Relaxed crystal structures

Gd2W2O9 (P21/c), relaxed in r2SCAN:
{"group": "P2_1/c", "cell": {"a": 7.579, "b": 9.726, "c": 9.19, "beta": 107.8}, "sites": [["Gd", "4e", 0.2107, 0.0474, 0.43], ["Gd", "4e", 0.2723, 0.0574, 0.8429], ["W", "4e", 0.0765, 0.7231, 0.4633], ["W", "4e", 0.4336, 0.7551, 0.7657], ["O", "4e", 0.0037, 0.0933, 0.1806], ["O", "4e", 0.0538, 0.1047, 0.6075], ["O", "4e", 0.0919, 0.2062, 0.931], ["O", "4e", 0.2366, 0.6341, 0.1439], ["O", "4e", 0.2455, 0.6848, 0.8643], ["O", "4e", 0.273, 0.6208, 0.5801], ["O", "4e", 0.3955, 0.2136, 0.3362], ["O", "4e", 0.4433, 0.0927, 0.6553], ["O", "4e", 0.489, 0.1153, 0.0909]]}

Gd3Ga5O12 (Ia-3d), relaxed in r2SCAN:
{"group": "Ia-3d", "cell": {"a": 12.376}, "sites": [["Gd", "24c", 0.125, 0, 0.25], ["Ga", "16a", 0, 0, 0], ["Ga", "24d", 0.375, 0, 0.25], ["O", "96h", 0.0286, 0.0539, 0.6493]]}

Gd3Al5O12 (Ia-3d), relaxed in r2SCAN:
{"group": "Ia-3d", "cell": {"a": 12.107}, "sites": [["Gd", "24c", 0.125, 0, 0.25], ["Al", "16a", 0, 0, 0], ["Al", "24d", 0.375, 0, 0.25], ["O", "96h", 0.0317, 0.049, 0.6483]]}
